Relaxed point defects in IrEr6Rb7S14 (R-3)

Each is one defect in a periodic cell, named by the atoms that it adds and removes. Nearby atoms may have rearranged, and its site needn't be the most stable one. Unless it was free, the lattice is the bulk crystal's, which may come from another functional.

Rb in place of one S atom (Er12Ir2Rb15S27, charge +2, atomic moments summing to 0.9 μB), relaxed in r2SCAN:
56
Lattice="-5.2339 -9.0653 0 -10.4677 0 0 0 -6.0435 -15.2602" pbc="T T T"
Er -5.919 -11.393 -15.225
Er -9.658 -9.831 -15.22
S -6.642 -13.595 -13.844
S -10.553 -12.082 -13.818
S -3.658 -10.875 -13.82
S -7.423 -9.414 -13.785
S -11.158 -7.956 -13.827
S -4.588 -6.911 -13.842
Rb -8.452 -5.772 -13.555
Rb -8.169 -11.731 -11.445
Rb -11.941 -10.286 -11.429
Rb -5.173 -9.067 -11.418
Rb -2.329 -6.422 -11.348
Rb -5.812 -5.103 -11.254
Rb -14.906 -12.776 -11.175
Rb -9.062 -8.132 -11.137
S -5.972 -11.211 -9.062
S -2.971 -8.609 -9.087
S -6.732 -7.341 -9.116
S -10.443 -6.046 -9.131
S -12.498 -12.46 -8.999
S -9.77 -10.192 -8.968
S -3.832 -4.591 -8.952
Er -14.148 -10.781 -7.616
Er -7.492 -9.535 -7.599
Er -11.182 -8.266 -7.622
Er -4.478 -6.864 -7.617
Er -8.172 -5.571 -7.63
Er -1.51 -4.322 -7.604
Ir -5.224 -3.041 -7.609
S -11.825 -10.522 -6.269
S -3.174 -2.651 -6.255
S -5.216 -9.043 -6.175
S -8.922 -7.754 -6.176
S -12.666 -6.534 -6.169
S -5.919 -5.001 -6.248
S -9.727 -3.872 -6.167
Rb -9.753 -9.95 -3.916
Rb -13.432 -8.722 -3.866
Rb -10.397 -6.083 -3.85
Rb -3.692 -4.84 -3.925
Rb -7.516 -3.435 -3.861
Rb -0.778 -2.049 -3.896
Rb -6.637 -7.235 -3.831
S -7.615 -9.452 -1.601
S -11.867 -4.122 -1.577
S -5.1 -3.227 -1.559
S -11.324 -8.228 -1.359
S -8.206 -5.562 -1.404
S -4.487 -7.195 -1.25
S -9.09 -1.491 -1.229
Er -12.591 -6.145 -0.269
Er -6.493 -1.586 -0.293
Ir -0.37 -0.077 -0.161
Er -8.933 -7.767 -0.022
Er -2.846 -2.418 -0.015

Rb in place of one Er atom (Er11Ir2Rb15S28, charge -2), relaxed in r2SCAN:
56
Lattice="-5.2339 -9.0653 0 -10.4677 0 0 0 -6.0435 -15.2602" pbc="T T T"
Er -5.937 -11.296 -15.258
Ir -0.052 -6.128 -15.256
Rb -12.723 -12.588 -15.25
Er -9.755 -9.863 -15.246
S -6.574 -13.588 -13.902
S -7.449 -9.532 -13.823
S -11.222 -8.055 -13.829
S -4.534 -6.836 -13.782
S -8.528 -5.966 -13.753
S -3.903 -10.557 -13.652
S -10.157 -12.006 -13.646
Rb -6.125 -5.128 -11.569
Rb -14.848 -12.964 -11.54
Rb -7.98 -11.733 -11.477
Rb -11.947 -10.319 -11.538
Rb -2.296 -6.408 -11.479
Rb -5.319 -8.928 -11.435
Rb -9.048 -8.007 -11.412
S -5.916 -11.221 -9.075
S -2.991 -8.59 -9.089
S -6.775 -7.323 -9.071
S -10.46 -6.041 -9.108
S -12.507 -12.461 -8.999
S -9.765 -10.16 -9.01
S -3.884 -4.594 -9.021
Er -14.137 -10.786 -7.628
Er -7.501 -9.541 -7.632
Er -11.187 -8.259 -7.646
Er -4.512 -6.825 -7.633
Er -8.199 -5.552 -7.626
Er -1.527 -4.318 -7.646
Ir -5.229 -3.029 -7.632
S -11.804 -10.505 -6.261
S -3.167 -2.677 -6.29
S -5.22 -9.03 -6.193
S -8.966 -7.766 -6.192
S -12.7 -6.509 -6.192
S -5.93 -4.97 -6.235
S -9.747 -3.864 -6.161
Rb -9.519 -10.093 -3.815
Rb -13.402 -8.657 -3.752
Rb -6.842 -7.247 -3.84
Rb -0.753 -1.992 -3.817
Rb -10.51 -6.039 -3.741
Rb -3.755 -4.921 -3.687
Rb -7.537 -3.342 -3.739
S -10.97 -8.454 -1.643
S -11.904 -4.036 -1.599
S -4.804 -7.221 -1.483
S -8.261 -5.542 -1.478
S -5.242 -3.095 -1.486
S -7.315 -9.431 -1.371
S -9.096 -1.579 -1.39
Er -8.947 -7.754 -0.017
Er -2.971 -2.55 -0.001
Er -6.784 -1.28 -0.001

Rb in place of one Er atom (Er11Ir2Rb15S28, charge -1, atomic moments summing to 0.8 μB), loosely relaxed in r2SCAN:
56
Lattice="-5.2339 -9.0653 0 -10.4677 0 0 0 -6.0435 -15.2602" pbc="T T T"
Ir -10.468 -6.073 -15.259
Rb -12.716 -12.592 -15.248
Er -5.975 -11.252 -15.203
S -6.562 -13.571 -13.886
S -11.227 -8.032 -13.861
S -7.474 -9.499 -13.823
S -4.547 -6.84 -13.795
S -8.596 -5.973 -13.816
S -10.166 -12.006 -13.652
S -3.903 -10.57 -13.653
Rb -14.836 -12.949 -11.486
Rb -11.947 -10.312 -11.516
Rb -2.311 -6.404 -11.457
Rb -6.099 -5.128 -11.526
Rb -8.008 -11.712 -11.445
Rb -5.314 -8.939 -11.42
Rb -9.066 -7.982 -11.39
S -5.91 -11.221 -9.076
S -2.992 -8.59 -9.098
S -6.776 -7.323 -9.079
S -10.461 -6.04 -9.107
S -12.505 -12.458 -9.003
S -9.767 -10.157 -9.012
S -3.887 -4.591 -9.025
Er -14.132 -10.781 -7.627
Er -7.502 -9.541 -7.633
Er -11.192 -8.262 -7.644
Er -4.507 -6.826 -7.636
Er -8.195 -5.55 -7.624
Er -1.533 -4.316 -7.646
Ir -5.229 -3.028 -7.633
S -11.799 -10.508 -6.254
S -3.17 -2.675 -6.288
S -5.221 -9.029 -6.187
S -8.965 -7.763 -6.184
S -12.695 -6.507 -6.186
S -5.927 -4.971 -6.234
S -9.751 -3.863 -6.165
Rb -6.813 -7.257 -3.856
Rb -9.528 -10.085 -3.841
Rb -13.372 -8.676 -3.806
Rb -10.496 -6.04 -3.755
Rb -7.541 -3.363 -3.773
Rb -0.77 -2.018 -3.839
Rb -3.747 -4.895 -3.742
S -10.961 -8.454 -1.636
S -11.914 -4.063 -1.597
S -8.236 -5.547 -1.469
S -5.246 -3.111 -1.487
S -4.814 -7.274 -1.426
S -9.089 -1.565 -1.393
S -7.308 -9.445 -1.339
Er -6.734 -1.3 -0.053
Er -8.953 -7.751 -0.003
Er -9.765 -3.843 0
Er -2.985 -2.587 -0.002

Er in place of one S atom (Er13Ir2Rb14S27, charge +1), loosely relaxed in r2SCAN:
56
Lattice="-5.2339 -9.0653 0 -10.4677 0 0 0 -6.0435 -15.2602" pbc="T T T"
Er -12.666 -12.526 -15.231
Er -5.887 -11.266 -15.243
S -11.218 -7.94 -13.867
S -4.382 -6.868 -13.855
S -6.632 -13.431 -13.848
S -10.393 -12.03 -13.801
S -3.686 -10.748 -13.813
S -7.526 -9.188 -13.761
Er -8.913 -6.662 -13.806
Rb -8.144 -11.693 -11.456
Rb -5.193 -8.995 -11.451
Rb -11.941 -10.338 -11.439
Rb -2.294 -6.36 -11.369
Rb -5.885 -5.149 -11.409
Rb -14.827 -12.83 -11.318
Rb -9.054 -8.157 -10.971
S -5.961 -11.219 -9.087
S -2.971 -8.596 -9.097
S -6.719 -7.36 -9.065
S -10.451 -6.041 -9.1
S -12.481 -12.479 -8.988
S -3.852 -4.604 -8.959
S -9.778 -10.226 -8.923
Er -14.153 -10.793 -7.642
Er -7.476 -9.557 -7.567
Er -11.193 -8.26 -7.606
Er -4.485 -6.859 -7.604
Er -8.165 -5.567 -7.621
Er -1.519 -4.318 -7.614
Ir -5.227 -3.062 -7.582
S -11.847 -10.524 -6.277
S -8.932 -7.761 -6.176
S -12.673 -6.53 -6.158
S -5.923 -5.018 -6.208
S -9.726 -3.865 -6.172
S -3.165 -2.675 -6.228
S -5.205 -9.076 -6.15
Rb -9.789 -9.953 -3.954
Rb -7.508 -3.387 -3.854
Rb -13.44 -8.691 -3.828
Rb -6.681 -7.266 -3.835
Rb -10.391 -6.027 -3.848
Rb -3.688 -4.867 -3.841
Rb -0.778 -2.134 -3.818
S -7.671 -9.482 -1.68
S -5.154 -3.135 -1.58
S -11.192 -8.113 -1.516
S -8.156 -5.499 -1.45
S -11.912 -4.325 -1.448
S -4.534 -7.045 -1.34
S -9.066 -1.395 -1.161
Er -6.352 -1.297 -0.257
Ir -5.453 -8.891 -0.094
Er -8.834 -7.767 -0.084
Er -2.906 -2.498 -0.117
Er -9.695 -3.887 -0.023

Er in place of one S atom (Er13Ir2Rb14S27, charge +3), relaxed in r2SCAN:
56
Lattice="-5.2339 -9.0653 0 -10.4677 0 0 0 -6.0435 -15.2602" pbc="T T T"
Er -5.872 -11.318 -15.238
S -4.539 -6.874 -13.863
S -6.68 -13.388 -13.812
S -10.498 -12.047 -13.798
S -3.667 -10.732 -13.821
S -7.481 -9.211 -13.791
S -11.176 -7.872 -13.762
Er -8.883 -6.886 -13.839
Rb -8.184 -11.687 -11.385
Rb -11.961 -10.335 -11.357
Rb -5.178 -9.046 -11.384
Rb -14.855 -12.862 -11.3
Rb -2.363 -6.347 -11.297
Rb -5.899 -5.132 -11.287
Rb -9.08 -8.176 -10.915
S -5.952 -11.235 -9.097
S -2.968 -8.608 -9.087
S -6.728 -7.358 -9.099
S -10.454 -6.045 -9.126
S -12.501 -12.48 -8.989
S -3.866 -4.6 -8.957
S -9.783 -10.229 -8.92
Er -14.15 -10.799 -7.632
Er -7.47 -9.559 -7.589
Er -11.194 -8.269 -7.604
Er -4.484 -6.878 -7.616
Er -8.178 -5.576 -7.629
Er -1.512 -4.32 -7.624
Ir -5.236 -3.068 -7.593
S -11.831 -10.527 -6.264
S -3.172 -2.672 -6.256
S -5.215 -9.069 -6.167
S -8.923 -7.764 -6.194
S -12.67 -6.535 -6.182
S -5.924 -5.029 -6.241
S -9.733 -3.875 -6.172
Rb -9.699 -9.922 -3.968
Rb -3.673 -4.865 -3.952
Rb -13.427 -8.721 -3.911
Rb -6.677 -7.245 -3.894
Rb -10.405 -6.059 -3.893
Rb -7.477 -3.437 -3.929
Rb -0.816 -2.104 -3.911
S -5.041 -3.184 -1.617
S -7.549 -9.424 -1.547
S -11.886 -4.203 -1.489
S -11.275 -8.151 -1.431
S -4.506 -7.014 -1.366
S -8.167 -5.496 -1.429
S -9.053 -1.338 -1.079
Er -6.321 -1.455 -0.384
Er -8.905 -7.744 -0.056
Er -12.666 -6.267 -0.121
Er -2.882 -2.447 -0.056
Ir -5.371 -8.754 -0.001
Er -9.683 -3.946 -0.008

Er in place of one S atom (Er13Ir2Rb14S27, charge +5), relaxed in r2SCAN:
56
Lattice="-5.2339 -9.0653 0 -10.4677 0 0 0 -6.0435 -15.2602" pbc="T T T"
Er -6.757 -7.405 -15.242
S -6.577 -13.619 -13.907
S -10.433 -12.145 -13.878
S -3.674 -10.867 -13.875
S -11.122 -8.036 -13.896
S -8.448 -5.721 -13.929
S -7.457 -9.606 -13.779
S -4.477 -6.955 -13.819
Rb -11.893 -10.327 -11.758
Rb -6.176 -5.19 -11.803
Rb -14.923 -12.948 -11.688
Rb -8.186 -11.901 -11.652
Rb -5.125 -9.237 -11.673
Rb -8.947 -7.847 -11.604
Rb -2.317 -6.51 -11.603
S -6.393 -7.406 -9.383
S -9.833 -10.197 -9.308
S -12.742 -12.338 -9.185
S -13.329 -8.822 -9.156
S -4.53 -4.549 -9.078
S -6.216 -11.893 -8.662
Er -7.473 -9.404 -8.033
Er -4.287 -7.176 -7.855
Er -7.083 -5.349 -7.778
Er -10.41 -5.122 -7.815
Ir -10.747 -11.791 -7.675
Er -11.168 -8.753 -7.666
Er -14.224 -10.879 -7.53
S -9.009 -7.227 -7.36
Er -3.011 -3.938 -7.178
S -12.418 -6.316 -6.648
S -8.995 -10.771 -6.316
S -5.368 -9.028 -6.348
S -12.069 -10.492 -6.079
S -5.416 -4.611 -6.021
S -9.165 -4.026 -6.031
Rb -6.748 -7.309 -3.765
Rb -13.492 -8.682 -3.708
Rb -10.401 -6.145 -3.714
Rb -0.698 -2.198 -3.738
Rb -7.412 -3.349 -3.496
Rb -9.61 -9.966 -3.417
Rb -3.705 -5.005 -3.415
S -11.211 -8.274 -1.463
S -8.197 -5.648 -1.475
S -11.908 -4.367 -1.483
S -7.224 -9.496 -1.4
S -4.559 -7.201 -1.373
S -5.183 -3.095 -1.385
S -9.096 -1.61 -1.36
Er -8.904 -7.835 -0.031
Er -12.708 -6.573 -0.039
Er -5.955 -5.304 0
Er -9.692 -3.896 -0.015
Er -2.9 -2.595 -0.016
Ir -10.456 -0.062 -0.011

Er in place of one S atom (Er13Ir2Rb14S27, charge -1), loosely relaxed in r2SCAN:
56
Lattice="-5.2339 -9.0653 0 -10.4677 0 0 0 -6.0435 -15.2602" pbc="T T T"
Er -8.727 -13.894 -15.241
Er -12.552 -12.542 -15.23
Er -9.604 -9.976 -15.163
Er -2.928 -8.707 -15.192
Er -6.567 -7.42 -15.178
Er -10.088 -6.164 -14.733
S -10.349 -12.159 -13.731
S -3.66 -10.894 -13.744
S -7.373 -9.558 -13.708
S -4.362 -6.946 -13.696
S -11.196 -8.302 -13.626
S -6.602 -13.409 -13.501
Rb -5.97 -5.22 -11.458
Rb -8.194 -11.656 -11.371
Rb -11.908 -10.446 -11.387
Rb -5.156 -9.127 -11.428
Rb -14.748 -12.956 -11.337
Rb -8.929 -7.896 -11.34
Rb -2.261 -6.454 -11.324
S -6.7 -7.334 -9.054
S -5.907 -11.242 -9.046
S -9.74 -10.092 -8.974
S -2.967 -8.617 -9.04
S -10.427 -6.035 -9.048
S -3.838 -4.593 -8.955
S -12.472 -12.478 -8.943
Ir -10.425 -12.065 -7.612
Er -14.136 -10.799 -7.577
Er -7.458 -9.521 -7.61
Er -11.173 -8.254 -7.602
Er -4.459 -6.85 -7.589
Er -8.168 -5.567 -7.598
Er -1.504 -4.306 -7.586
S -5.864 -4.925 -6.254
S -3.134 -2.592 -6.268
S -11.811 -10.509 -6.248
S -8.937 -7.762 -6.168
S -5.2 -9.054 -6.142
S -12.675 -6.507 -6.127
S -9.71 -3.881 -6.102
Rb -6.708 -7.018 -4.066
Rb -9.796 -9.949 -3.846
Rb -3.593 -4.561 -3.828
Rb -13.452 -8.714 -3.699
Rb -10.46 -6.101 -3.729
Rb -7.433 -3.418 -3.717
Rb -0.651 -2.062 -3.679
S -7.717 -9.663 -1.601
S -4.209 -6.674 -1.626
S -11.123 -8.263 -1.379
Ir -6.001 -8.141 -1.373
S -8.222 -5.594 -1.438
S -11.842 -4.323 -1.397
S -5.171 -3.076 -1.399
S -8.835 -1.757 -1.259
Er -5.883 -5.404 -0.004

Er in place of one S atom (Er13Ir2Rb14S27, charge -3), relaxed in r2SCAN:
56
Lattice="-5.2339 -9.0653 0 -10.4677 0 0 0 -6.0435 -15.2602" pbc="T T T"
S -6.581 -13.501 -13.913
S -11.163 -8.009 -13.913
S -4.57 -6.899 -13.87
S -8.399 -5.654 -13.895
S -10.462 -12.103 -13.773
S -3.673 -10.722 -13.846
S -7.457 -9.581 -13.836
Rb -8.829 -7.988 -11.555
Rb -2.575 -6.42 -11.578
Rb -14.769 -12.709 -11.542
Rb -8.145 -11.785 -11.397
Rb -11.859 -10.238 -11.389
Rb -5.213 -9.058 -11.43
Rb -6.152 -5.179 -11.387
Er -10.552 -6.014 -9.64
S -5.923 -11.206 -9.13
S -2.956 -8.562 -9.101
S -6.728 -7.393 -9.112
S -12.495 -12.477 -8.96
S -9.761 -10.113 -8.965
S -3.882 -4.563 -8.951
Er -8.353 -5.609 -7.701
Er -14.146 -10.826 -7.634
Er -7.484 -9.556 -7.62
Er -4.518 -6.834 -7.631
Er -1.468 -4.349 -7.64
Ir -5.242 -3.012 -7.607
Er -11.164 -8.273 -7.528
S -5.985 -5.003 -6.279
S -11.855 -10.479 -6.182
S -3.13 -2.674 -6.221
S -5.222 -9.072 -6.15
S -8.912 -7.819 -6.096
S -12.76 -6.521 -6.113
S -9.718 -3.822 -6.095
Rb -13.432 -8.73 -3.868
Rb -6.661 -7.234 -3.901
Rb -10.464 -6.045 -3.88
Rb -3.784 -4.797 -3.874
Rb -0.847 -2.143 -3.888
Rb -9.64 -9.951 -3.847
Rb -7.497 -3.424 -3.849
S -11.189 -8.217 -1.502
S -8.212 -5.585 -1.502
S -11.976 -4.336 -1.51
S -5.229 -3.015 -1.518
S -7.283 -9.423 -1.421
S -4.522 -7.099 -1.391
S -9.133 -1.624 -1.392
Er -2.955 -2.532 -0.063
Ir -15.697 -9.066 -0.013
Er -8.925 -7.759 -0.034
Er -12.714 -6.518 -0.017
Er -5.943 -5.218 -0.037
Er -9.746 -3.868 -0.019
Er -6.807 -1.299 -0.043

Er in place of one S atom (Er13Ir2Rb14S27, charge +2, atomic moments summing to 0.6 μB), relaxed in r2SCAN:
56
Lattice="-5.2339 -9.0653 0 -10.4677 0 0 0 -6.0435 -15.2602" pbc="T T T"
Er -5.873 -11.303 -15.24
S -4.433 -6.876 -13.855
S -6.664 -13.411 -13.827
S -10.433 -12.033 -13.792
S -3.679 -10.743 -13.81
S -7.512 -9.188 -13.775
S -11.216 -7.9 -13.803
Er -8.917 -6.779 -13.847
Rb -8.164 -11.689 -11.415
Rb -11.949 -10.329 -11.393
Rb -5.185 -9.021 -11.416
Rb -5.905 -5.147 -11.365
Rb -14.826 -12.865 -11.32
Rb -2.341 -6.347 -11.323
Rb -9.055 -8.15 -10.947
S -5.951 -11.229 -9.099
S -2.968 -8.6 -9.09
S -6.72 -7.356 -9.078
S -10.449 -6.041 -9.115
S -12.486 -12.479 -8.99
S -3.859 -4.6 -8.96
S -9.775 -10.22 -8.926
Er -14.151 -10.796 -7.64
Er -7.468 -9.557 -7.58
Er -11.191 -8.263 -7.606
Er -4.483 -6.865 -7.609
Er -8.167 -5.568 -7.623
Er -1.515 -4.316 -7.622
Ir -5.227 -3.061 -7.589
S -11.84 -10.524 -6.275
S -5.207 -9.073 -6.157
S -8.924 -7.762 -6.186
S -12.668 -6.529 -6.169
S -5.919 -5.017 -6.223
S -9.729 -3.87 -6.172
S -3.166 -2.671 -6.242
Rb -9.758 -9.94 -3.968
Rb -13.43 -8.704 -3.873
Rb -6.677 -7.257 -3.865
Rb -10.394 -6.051 -3.869
Rb -3.681 -4.859 -3.892
Rb -7.491 -3.411 -3.893
Rb -0.799 -2.121 -3.865
S -7.647 -9.463 -1.64
S -5.109 -3.15 -1.588
S -11.24 -8.135 -1.467
S -11.9 -4.282 -1.469
S -8.159 -5.495 -1.437
S -4.516 -7.037 -1.347
S -9.06 -1.361 -1.119
Er -6.326 -1.375 -0.296
Ir -5.44 -8.831 -0.056
Er -8.866 -7.763 -0.076
Er -2.885 -2.476 -0.093
Er -12.658 -6.375 -0.023
Er -9.691 -3.921 -0.014

Er in place of one Rb atom (Er13Ir2Rb13S28, charge +2), loosely relaxed in r2SCAN:
56
Lattice="-5.2339 -9.0653 0 -10.4677 0 0 0 -6.0435 -15.2602" pbc="T T T"
Er -8.988 -13.81 -15.255
Er -12.784 -12.541 -15.241
Er -2.774 -8.505 -15.155
Ir -0.054 -6.034 -15.231
S -6.637 -13.473 -13.892
S -3.809 -10.702 -13.915
S -7.458 -9.523 -13.872
S -4.574 -6.964 -13.897
S -8.457 -5.679 -13.902
S -10.506 -12.088 -13.765
S -11.125 -7.978 -13.797
Rb -14.89 -12.902 -11.498
Rb -8.188 -11.685 -11.475
Rb -11.948 -10.312 -11.465
Rb -5.247 -9.094 -11.48
Rb -2.32 -6.369 -11.451
Rb -6.088 -5.227 -11.502
Rb -8.962 -7.839 -11.424
S -2.937 -8.616 -9.055
S -5.929 -11.29 -8.984
S -6.723 -7.368 -9.034
S -10.448 -5.966 -9.021
S -12.464 -12.466 -8.924
S -9.78 -10.174 -8.901
S -3.94 -4.591 -8.929
Er -14.145 -10.791 -7.63
Er -7.494 -9.548 -7.557
Er -11.122 -8.162 -7.623
Er -4.458 -6.972 -7.617
Er -8.168 -5.594 -7.639
Er -1.697 -4.312 -7.613
Ir -5.223 -3.032 -7.501
S -8.918 -7.724 -6.156
S -12.684 -6.513 -6.164
S -11.743 -10.495 -6.14
S -5.196 -9.087 -6.14
S -5.856 -5.009 -6.144
S -3.177 -2.649 -6.137
S -9.349 -3.796 -5.851
Er -7.064 -3.392 -4.58
Rb -13.435 -8.731 -3.754
Rb -6.69 -7.307 -3.773
Rb -10.511 -6.032 -3.773
Rb -0.815 -2.168 -3.764
Rb -9.503 -9.782 -3.685
Rb -3.634 -4.947 -3.685
S -5.87 -3.099 -2.163
S -11.245 -8.184 -1.458
S -8.328 -5.615 -1.513
S -7.302 -9.418 -1.36
S -4.571 -7.139 -1.369
S -12.022 -4.287 -1.418
S -9.238 -1.562 -1.34
Er -6.054 -5.256 -0.115
Er -6.886 -1.291 -0.124
Er -9.726 -3.873 -0.019

Er in place of one Rb atom (Er13Ir2Rb13S28, charge +1, atomic moments summing to 0.9 μB), loosely relaxed in r2SCAN:
56
Lattice="-5.2339 -9.0653 0 -10.4677 0 0 0 -6.0435 -15.2602" pbc="T T T"
Er -8.984 -13.818 -15.245
Er -12.79 -12.547 -15.23
Er -2.782 -8.512 -15.168
Ir -0.058 -6.036 -15.225
S -6.639 -13.472 -13.881
S -3.804 -10.702 -13.9
S -7.465 -9.518 -13.864
S -4.574 -6.972 -13.901
S -8.464 -5.684 -13.897
S -10.511 -12.089 -13.764
S -11.122 -7.998 -13.816
Rb -14.882 -12.914 -11.453
Rb -5.24 -9.09 -11.456
Rb -2.24 -6.452 -11.468
Rb -6.08 -5.231 -11.479
Rb -8.191 -11.693 -11.447
Rb -11.935 -10.338 -11.433
Rb -8.975 -7.852 -11.392
S -13.39 -8.658 -9.059
S -3.796 -4.805 -9.144
S -5.919 -11.283 -8.979
S -6.725 -7.375 -9.048
S -10.423 -5.983 -9.013
S -12.484 -12.463 -8.92
S -9.785 -10.152 -8.914
Er -4.439 -6.948 -7.668
Er -1.752 -4.34 -7.693
Er -14.117 -10.781 -7.587
Er -7.514 -9.567 -7.562
Er -11.127 -8.19 -7.597
Er -8.146 -5.588 -7.639
Ir -5.263 -3.021 -7.462
S -5.228 -9.066 -6.158
S -12.692 -6.481 -6.169
S -5.837 -5.032 -6.167
S -3.184 -2.66 -6.151
S -8.911 -7.728 -6.146
S -11.924 -10.256 -5.965
S -9.298 -3.805 -5.829
Er -6.983 -3.324 -4.666
Rb -6.694 -7.272 -3.79
Rb -10.503 -6.036 -3.793
Rb -0.799 -2.168 -3.799
Rb -9.514 -9.788 -3.704
Rb -13.537 -8.627 -3.718
Rb -3.639 -4.926 -3.712
S -5.852 -3.102 -2.128
S -11.25 -8.18 -1.455
S -8.334 -5.625 -1.489
S -7.304 -9.42 -1.366
S -12.024 -4.296 -1.423
S -4.591 -7.119 -1.342
S -9.244 -1.559 -1.334
Er -6.057 -5.24 -0.104
Er -6.881 -1.298 -0.135
Er -9.729 -3.878 -0.019

Ir in place of one S atom (Er12Ir3Rb14S27, charge +1, atomic moments summing to 1.8 μB), relaxed in r2SCAN:
56
Lattice="-5.2339 -9.0653 0 -10.4677 0 0 0 -6.0435 -15.2602" pbc="T T T"
Er -5.949 -11.269 -15.259
Er -9.723 -9.895 -15.259
Ir -0.012 -6.052 -15.246
S -6.577 -13.553 -13.897
S -11.171 -7.984 -13.884
Ir -8.565 -5.706 -13.915
S -10.48 -12.104 -13.794
S -3.688 -10.777 -13.813
S -7.469 -9.536 -13.81
S -4.534 -6.881 -13.812
Rb -8.179 -11.732 -11.44
Rb -11.932 -10.298 -11.436
Rb -5.233 -9.057 -11.434
Rb -2.297 -6.402 -11.396
Rb -5.996 -5.169 -11.37
Rb -14.873 -12.881 -11.333
Rb -9.032 -7.95 -11.325
S -5.964 -11.23 -9.09
S -2.989 -8.6 -9.094
S -6.759 -7.351 -9.094
S -10.47 -6.042 -9.109
S -12.509 -12.458 -9.001
S -9.77 -10.147 -9.002
S -3.881 -4.603 -8.99
Er -14.157 -10.789 -7.629
Er -7.503 -9.541 -7.624
Er -11.189 -8.25 -7.634
Er -4.511 -6.865 -7.626
Er -8.201 -5.568 -7.635
Er -1.537 -4.316 -7.628
Ir -5.234 -3.027 -7.63
S -11.813 -10.508 -6.267
S -5.936 -4.98 -6.258
S -3.193 -2.655 -6.262
S -5.232 -9.064 -6.161
S -8.941 -7.758 -6.173
S -12.707 -6.514 -6.176
S -9.742 -3.867 -6.172
Rb -9.641 -9.936 -3.853
Rb -13.404 -8.72 -3.876
Rb -6.689 -7.245 -3.871
Rb -10.455 -6.035 -3.852
Rb -0.844 -2.154 -3.883
Rb -3.768 -4.836 -3.849
Rb -7.524 -3.389 -3.84
S -11.17 -8.22 -1.498
S -8.218 -5.571 -1.456
S -11.984 -4.297 -1.486
S -5.215 -3.054 -1.502
S -7.292 -9.441 -1.389
S -4.536 -7.14 -1.367
S -9.13 -1.574 -1.358
Er -12.682 -6.456 -0.069
Er -6.704 -1.337 -0.068
Er -8.952 -7.763 -0.02
Er -2.979 -2.565 -0.005

Ir in place of one S atom (Er12Ir3Rb14S27, charge -1), loosely relaxed in r2SCAN:
56
Lattice="-5.2339 -9.0653 0 -10.4677 0 0 0 -6.0435 -15.2602" pbc="T T T"
Er -5.936 -11.265 -15.257
Er -12.728 -12.678 -15.193
Er -6.803 -7.249 -15.2
S -6.577 -13.54 -13.894
S -11.176 -8.015 -13.873
S -10.435 -12.099 -13.787
S -3.714 -10.76 -13.795
S -7.477 -9.57 -13.791
S -4.473 -6.885 -13.792
Ir -8.455 -5.69 -13.845
Rb -6.138 -5.211 -11.556
Rb -8.172 -11.768 -11.495
Rb -11.923 -10.3 -11.504
Rb -5.242 -9.047 -11.479
Rb -2.267 -6.408 -11.458
Rb -14.9 -12.896 -11.42
Rb -9.029 -7.928 -11.411
S -5.967 -11.232 -9.088
S -2.997 -8.606 -9.094
S -6.769 -7.361 -9.084
S -10.47 -6.049 -9.091
S -12.506 -12.469 -9.011
S -9.776 -10.152 -9.004
S -3.905 -4.612 -9.009
Er -14.157 -10.805 -7.635
Er -7.514 -9.552 -7.621
Er -11.195 -8.261 -7.634
Er -4.522 -6.858 -7.631
Er -8.195 -5.565 -7.631
Er -1.56 -4.318 -7.638
Ir -5.24 -3.034 -7.627
S -11.827 -10.515 -6.265
S -3.199 -2.665 -6.251
S -5.233 -9.074 -6.166
S -8.949 -7.763 -6.172
S -12.714 -6.516 -6.174
S -5.938 -4.982 -6.24
S -9.756 -3.876 -6.172
Rb -9.677 -9.964 -3.79
Rb -13.419 -8.707 -3.794
Rb -6.7 -7.274 -3.806
Rb -10.461 -6.039 -3.794
Rb -7.535 -3.359 -3.757
Rb -0.83 -2.168 -3.808
Rb -3.779 -4.865 -3.749
S -7.385 -9.47 -1.464
S -11.15 -8.211 -1.509
S -8.216 -5.569 -1.471
S -11.983 -4.34 -1.471
S -5.235 -3.052 -1.472
S -4.558 -7.154 -1.366
S -9.145 -1.575 -1.365
Er -8.892 -7.788 -0.027
Er -9.751 -3.833 -0.001
Er -2.954 -2.562 -0.031
Ir -0.047 -0.028 -0.039

Ir in place of one S atom (Er12Ir3Rb14S27, charge -2, atomic moments summing to 0.7 μB), loosely relaxed in r2SCAN:
56
Lattice="-5.2339 -9.0653 0 -10.4677 0 0 0 -6.0435 -15.2602" pbc="T T T"
Er -12.748 -12.727 -15.13
Er -6.837 -7.199 -15.142
S -6.593 -13.535 -13.896
S -11.188 -8.038 -13.876
Ir -8.481 -5.695 -13.855
S -10.397 -12.08 -13.802
S -3.721 -10.741 -13.793
S -7.473 -9.566 -13.788
S -4.422 -6.895 -13.799
Rb -14.875 -12.913 -11.47
Rb -8.154 -11.77 -11.524
Rb -11.913 -10.314 -11.545
Rb -5.246 -9.024 -11.507
Rb -9.002 -7.879 -11.464
Rb -2.229 -6.419 -11.496
Rb -6.001 -5.181 -11.537
S -5.966 -11.238 -9.085
S -2.994 -8.6 -9.1
S -6.754 -7.36 -9.073
S -10.467 -6.044 -9.086
S -12.505 -12.471 -8.998
S -9.771 -10.15 -9.005
S -3.878 -4.611 -8.984
Er -14.162 -10.799 -7.64
Er -7.511 -9.548 -7.616
Er -11.192 -8.259 -7.639
Er -4.514 -6.859 -7.62
Er -8.188 -5.574 -7.626
Er -1.548 -4.324 -7.62
Ir -5.235 -3.032 -7.621
S -11.839 -10.514 -6.277
S -5.226 -9.075 -6.16
S -8.954 -7.77 -6.165
S -12.709 -6.526 -6.16
S -5.932 -4.981 -6.229
S -9.743 -3.875 -6.168
S -3.193 -2.661 -6.244
Rb -9.777 -9.986 -3.795
Rb -6.701 -7.292 -3.775
Rb -10.457 -6.05 -3.763
Rb -0.823 -2.163 -3.777
Rb -13.441 -8.694 -3.745
Rb -3.773 -4.874 -3.698
Rb -7.546 -3.343 -3.718
S -7.532 -9.496 -1.587
S -11.179 -8.198 -1.499
S -8.212 -5.571 -1.481
S -11.965 -4.342 -1.475
S -5.257 -3.065 -1.47
S -4.573 -7.153 -1.36
S -9.148 -1.577 -1.369
Er -2.944 -2.532 -0.075
Ir -0.112 -0.046 -0.065
Er -8.873 -7.813 -0.048
Er -5.925 -5.22 0.001
Er -9.753 -3.827 -0.006
